Relaxed structures from a DFT study of a Ga dangling bond (backed by three As) near the interface of HfO2 on GaAs(110)

They can include metastable forms and reference structures, such as a clean host or a free molecule. Learned potentials proposed many of the starting structures, and made any amorphous part.

A periodic cell (As96Ga96H7Hf78O156, charge -1), relaxed in HSE06:
433
Lattice="11.3358 12.0234 0 -11.3358 12.0234 0 -0.0142 0.5917 27.5038" pbc="T T T"
As -4.299 12.148 0.011
As 7.053 12.141 0.002
Ga -3.137 14.299 0.111
Ga 8.225 14.294 0.132
As -10.091 12.175 0.237
As 1.249 12.135 0.305
As -4.441 16.401 0.294
As 6.903 16.397 0.29
As 1.327 3.999 0.403
Ga 2.83 14.073 0.438
As 1.323 16.063 0.437
Ga -2.649 10.388 0.48
Ga 8.697 10.37 0.481
Ga -2.841 6.181 0.634
Ga -8.724 10.192 0.551
Ga 2.656 10.156 0.576
Ga -2.837 18.188 0.633
As 1.292 8.087 0.719
As -4.012 8.333 0.655
As 7.329 8.318 0.66
As 1.286 20.1 0.717
Ga 2.584 5.995 0.784
Ga 2.621 18.053 0.8
As -1.51 2.184 2.188
Ga 5.849 12.213 2.199
Ga -5.515 12.262 2.213
As -1.528 14.205 2.196
Ga 0.043 0.234 2.341
As -7.046 10.271 2.349
As -7.07 14.171 2.348
Ga -0.01 4.101 2.408
As 4.31 10.247 2.373
Ga 0.012 12.259 2.403
As 4.3 14.148 2.417
Ga -5.689 16.178 2.427
Ga 5.657 16.207 2.412
As 4.305 6.2 2.482
Ga 5.683 8.228 2.503
Ga -5.657 8.271 2.5
Ga -0.034 16.113 2.461
As 4.318 18.244 2.501
As -1.391 6.146 2.565
As -1.38 10.257 2.555
As -1.385 18.167 2.565
As -1.372 22.284 2.556
Ga -0.091 8.204 2.698
Ga -0.089 20.232 2.698
As 7.083 12.202 4.349
Ga -2.829 14.189 4.306
Ga 8.522 14.189 4.29
As 1.463 4.156 4.386
Ga 2.866 10.245 4.399
Ga -8.47 10.262 4.385
As -4.26 12.201 4.353
As 1.431 12.244 4.427
As -9.902 12.26 4.397
Ga -8.386 14.197 4.403
Ga 2.918 14.191 4.444
As -4.255 16.187 4.426
As 1.464 16.186 4.408
As 7.08 16.18 4.418
Ga -2.871 6.171 4.502
Ga 2.855 6.184 4.471
As -4.242 8.212 4.493
As 1.47 8.214 4.549
As 7.098 8.2 4.495
Ga -2.843 10.233 4.508
Ga 8.496 10.221 4.498
Ga -2.863 18.186 4.511
Ga 2.855 18.222 4.483
As 1.471 20.247 4.549
As -1.406 2.191 6.33
As -1.408 14.214 6.339
Ga 0.03 0.2 6.425
Ga 0.036 4.183 6.376
As -7.087 10.222 6.422
As 4.255 10.215 6.428
Ga -5.649 12.211 6.372
Ga 5.692 12.202 6.368
Ga -5.654 16.195 6.446
Ga 0.029 16.206 6.397
Ga 5.685 16.2 6.443
As -1.399 6.187 6.461
As 4.276 6.187 6.479
Ga -5.668 8.22 6.475
Ga 0.019 8.198 6.525
Ga 5.67 8.206 6.475
As -1.388 10.206 6.489
Ga 0.02 12.22 6.452
As -7.069 14.2 6.472
As 4.275 14.198 6.475
As -1.393 18.215 6.468
As 4.28 18.216 6.484
Ga 0.022 20.228 6.525
As -1.387 22.235 6.482
Ga 8.52 14.213 8.346
As 1.458 4.195 8.375
Ga -8.498 10.225 8.441
Ga 2.838 10.218 8.444
As -4.22 12.193 8.367
As 7.118 12.193 8.364
Ga -2.82 14.214 8.355
As 1.462 16.219 8.384
Ga -2.823 6.195 8.457
Ga 2.87 6.194 8.492
As -4.239 8.213 8.47
As 1.449 8.19 8.511
As 7.099 8.213 8.471
Ga -2.79 10.197 8.501
Ga 8.55 10.197 8.496
As -9.929 12.214 8.48
As 1.41 12.211 8.491
Ga -8.487 14.195 8.47
Ga 2.848 14.194 8.472
As -4.244 16.212 8.454
As 7.093 16.211 8.45
Ga -2.824 18.218 8.461
Ga 2.871 18.223 8.496
As 1.451 20.218 8.512
As -1.357 2.213 10.33
Ga -5.657 12.199 10.344
Ga 5.68 12.196 10.341
As -1.357 14.237 10.335
Ga 0.067 4.208 10.362
Ga -5.704 16.206 10.444
Ga 0.067 16.232 10.369
Ga 5.633 16.207 10.442
As -1.403 6.182 10.453
As 4.264 6.217 10.522
Ga -5.684 8.245 10.454
Ga 0.057 8.15 10.53
Ga 5.653 8.242 10.454
As -7.135 10.229 10.469
As -1.337 10.168 10.512
As 4.203 10.226 10.47
Ga -11.31 12.216 10.537
Ga 0.025 12.216 10.546
As -7.096 14.186 10.488
As 4.243 14.185 10.486
As -1.401 18.206 10.455
As 4.266 18.241 10.524
Ga 0.058 20.175 10.531
As -1.336 22.193 10.509
As -4.049 12.192 12.207
As 7.287 12.191 12.205
Ga 8.5 14.31 12.248
As 1.528 4.177 12.329
Ga -2.837 14.311 12.252
As 1.53 16.201 12.333
Ga -2.948 6.221 12.36
As -4.306 16.224 12.444
As 7.03 16.224 12.442
Ga -2.947 18.243 12.361
As -4.308 8.239 12.459
As 7.029 8.238 12.459
Ga -2.76 10.127 12.502
Ga 8.577 10.127 12.499
Ga -8.595 10.217 12.495
Ga 2.74 10.215 12.495
Ga 2.976 6.15 12.65
As 1.457 8.12 12.572
As -9.971 12.239 12.641
As 1.366 12.238 12.645
Ga -8.424 14.159 12.587
Ga 2.913 14.158 12.585
As 1.458 20.145 12.572
Ga 2.977 18.175 12.652
Ga -5.651 12.108 13.935
Ga 5.686 12.106 13.934
As -1.316 2.348 14.199
Ga -0.003 4.505 14.151
As -1.314 14.371 14.202
Ga -0.002 16.528 14.155
As -1.662 6.247 14.409
Ga -0.153 8.201 14.424
As -7.173 10.241 14.409
As 4.164 10.24 14.408
As -1.661 18.271 14.41
Ga -0.151 20.225 14.425
Ga -5.687 8.253 14.512
Ga 5.648 8.251 14.511
Ga -5.64 16.188 14.535
Ga 5.697 16.188 14.535
Ga -0.208 12.237 14.633
Ga 11.128 12.239 14.63
As -6.986 14.088 14.566
As 4.351 14.088 14.565
As -1.537 10.2 14.684
As -1.536 22.224 14.682
As 4.296 6.189 14.754
As 4.298 18.212 14.755
H -2.359 14.433 15.297
H 8.975 14.433 15.292
O 1.153 5.058 15.441
O 1.155 17.081 15.444
O -4.857 11.694 15.605
O 6.478 11.691 15.605
H -4.731 8.471 15.732
H 6.604 8.471 15.731
O -4.318 16.157 15.967
O 7.018 16.155 15.968
O 0.401 8.027 16.32
O 0.403 20.05 16.319
O 0.082 0.742 16.515
O 0.083 12.763 16.515
Hf -6.967 11.948 16.62
Hf 4.368 11.946 16.619
Hf -3.008 5.621 16.741
Hf -3.01 17.647 16.739
Hf 1.567 6.264 16.832
Hf 1.57 18.288 16.833
O -2.676 7.894 17.218
O -2.678 19.924 17.217
O -2.278 3.822 17.311
Hf -1.101 9.069 17.339
O -2.278 15.849 17.312
Hf -1.101 21.098 17.335
O -4.803 6.303 17.441
Hf -4.107 11.62 17.391
Hf 7.227 11.618 17.392
O -4.806 18.331 17.439
O -8.598 10.774 17.485
O 2.734 10.773 17.485
O -8.258 13.235 17.469
O -5.479 13.227 17.475
O 3.078 13.233 17.469
O 5.857 13.227 17.473
O 3.235 7.501 17.636
Hf -4.415 14.899 17.631
Hf 6.923 14.898 17.633
O 3.24 19.523 17.638
Hf -0.948 2.34 17.652
O 2.892 4.931 17.713
O -2.806 13.344 17.697
O 8.529 13.342 17.702
Hf -0.949 14.365 17.652
O 2.894 16.954 17.715
O -5.967 10.526 17.771
O 5.366 10.525 17.771
O -2.361 10.663 17.815
O 8.974 10.665 17.819
O -6.245 15.817 17.861
O 5.093 15.816 17.865
Hf 4.637 5.952 18.018
Hf 4.64 17.974 18.02
O 0.24 5.559 18.062
Hf -10.038 12.211 18.063
Hf 1.297 12.212 18.063
O 0.242 17.584 18.063
O 1.079 2.477 18.211
O 1.079 14.499 18.21
Hf -8.13 15.06 18.393
Hf 3.208 15.058 18.392
Hf -7.632 9.311 18.479
Hf 3.701 9.31 18.48
O -2.615 5.956 18.745
O 0.057 10.432 18.679
O -2.617 17.986 18.741
O 0.063 22.458 18.672
Hf -3.913 7.569 18.936
Hf -3.918 19.598 18.932
O -0.709 7.951 19.064
O -0.52 12.971 19.131
O 10.814 12.971 19.132
O -0.705 19.981 19.06
O -6.056 7.757 19.234
O 5.273 7.761 19.232
O -4.078 11.792 19.493
O 7.25 11.794 19.493
Hf -2.006 11.708 19.601
Hf 9.321 11.716 19.604
O -0.921 3.471 19.679
Hf -0.787 5.942 19.654
O -4.183 15.251 19.666
O 7.156 15.251 19.67
O -0.92 15.493 19.677
Hf -0.79 17.975 19.65
O 2.151 9.088 19.868
O -3.657 9.278 19.878
O 7.673 9.281 19.878
O 2.154 21.114 19.866
O -9.4 12.712 19.986
O 1.936 12.716 19.988
O -6.996 14.179 20.044
O 4.34 14.178 20.048
O -6.419 17.262 19.986
O 4.917 17.26 19.991
O 2.25 3.762 20.058
O 2.251 15.782 20.055
O -7.12 10.357 20.217
O 4.209 10.364 20.219
Hf 0.719 2.42 20.439
Hf 0.161 9.165 20.381
Hf 0.719 14.445 20.439
Hf 0.162 21.197 20.377
Hf -5.054 10.482 20.656
Hf 6.277 10.484 20.659
O -4.085 6.823 20.835
O -4.092 18.849 20.829
Hf -2.559 3.4 20.942
Hf -2.561 15.426 20.932
O -2.395 13.282 20.975
O 8.931 13.281 20.979
Hf -5.813 15.485 20.98
Hf 5.529 15.483 20.981
O 0.67 18.403 21.048
O 0.668 6.386 21.052
O -1.212 10.607 21.086
O -1.215 22.635 21.084
O -1.931 5.292 21.239
Hf -7.844 12.624 21.247
O -1.938 17.318 21.227
Hf 5.255 6.804 21.265
Hf 3.49 12.625 21.25
Hf 5.263 18.828 21.266
O 3.292 19.093 21.448
O 3.286 7.071 21.456
Hf 2.26 5.165 21.585
O -5.911 12.11 21.611
O 5.42 12.111 21.617
Hf 2.268 17.19 21.569
O -1.282 8.053 21.69
Hf -8.212 9.166 21.746
Hf 3.12 9.168 21.748
O -1.276 20.078 21.679
O -6.047 8.827 21.885
O 5.284 8.829 21.884
O 0.152 1.289 22.081
O 0.883 3.696 22.11
O 0.164 13.316 22.087
O 0.898 15.72 22.117
O -4.12 16.359 22.119
O 7.22 16.357 22.128
O 1.14 8.92 22.233
O 1.142 20.942 22.229
O -3.808 10.851 22.342
O 7.524 10.852 22.344
O -7.227 16.306 22.252
O 4.109 16.304 22.252
Hf -3.162 6.261 22.597
O -8.276 11.063 22.559
O 3.051 11.068 22.563
O -8.446 13.895 22.583
O 2.892 13.898 22.593
Hf -3.169 18.285 22.587
Hf -2.139 9.58 22.748
O -5.409 14.343 22.716
O 5.924 14.342 22.718
Hf -2.14 21.602 22.745
O -2.023 2.985 22.861
Hf -1.667 12.928 22.871
Hf 9.662 12.912 22.877
O -2.022 15.018 22.853
Hf 0.195 7.25 23.075
Hf 0.196 19.272 23.064
O -5.459 6.509 23.186
O -5.464 18.536 23.183
O -3.594 8.271 23.341
O -3.595 20.292 23.335
O 1.768 5.896 23.395
Hf -5.079 12.273 23.405
Hf 6.252 12.277 23.412
O 1.78 17.919 23.382
O -1.354 6.067 23.64
O -1.353 18.08 23.617
Hf 0.931 2.413 23.739
Hf 0.953 14.439 23.749
O -1.31 11.152 23.799
O -1.326 23.162 23.804
Hf -5.535 8.649 23.921
Hf 5.803 8.65 23.917
O -7.806 8.837 23.948
O 3.529 8.848 23.951
O -3.426 13.164 24.041
Hf -7.113 15.061 23.982
Hf 4.225 15.065 23.973
Hf -3.739 15.209 24.015
Hf 7.607 15.208 24.031
O 7.905 13.162 24.051
O -1.079 8.612 24.185
O -1.08 20.617 24.176
O -5.795 10.604 24.303
O 5.535 10.606 24.304
O -3.524 5.322 24.494
O -6.745 12.973 24.475
O 4.585 12.975 24.489
O -3.529 17.348 24.482
O -0.629 1.437 24.611
Hf -7.925 11.381 24.556
Hf 3.41 11.374 24.559
O -9.626 12.427 24.649
O -0.618 13.475 24.611
O 1.718 12.442 24.669
O 2.407 3.228 24.799
O 4.002 5.04 24.795
O 2.423 15.247 24.838
O 4.008 17.064 24.797
O 0.171 4.224 24.883
O 0.181 16.258 24.9
O -5.412 15.565 25.015
O 5.921 15.559 25.02
O 0.876 7.291 25.172
Hf -5.528 17.704 25.209
Hf 5.818 17.704 25.208
O 0.88 19.298 25.164
Hf 2.02 5.244 25.317
O 0.955 9.886 25.336
Hf 2.029 17.281 25.292
O 0.945 21.89 25.339
Hf -1.509 5.097 25.406
Hf -0.033 11.674 25.403
Hf -1.525 17.117 25.379
Hf -0.028 23.697 25.427
O -5.642 7.62 25.565
O 5.698 7.624 25.562
Hf 2.542 8.54 25.679
Hf 2.539 20.567 25.677
O -2.517 3.383 25.799
O -2.523 15.403 25.786
Hf -0.608 8.584 26.094
Hf -0.611 20.597 26.086
O -7.929 10.316 26.304
O 3.413 10.319 26.315
O 3.114 6.779 26.415
O 3.104 18.797 26.423
O -1.623 6.817 26.569
O -1.331 10.441 26.6
O -1.604 18.807 26.569
O -1.354 22.432 26.59
H 3.882 14.643 26.791
H -4.922 8.882 26.961
H 6.42 8.856 26.965
Ga -8.121 14.624 27.456
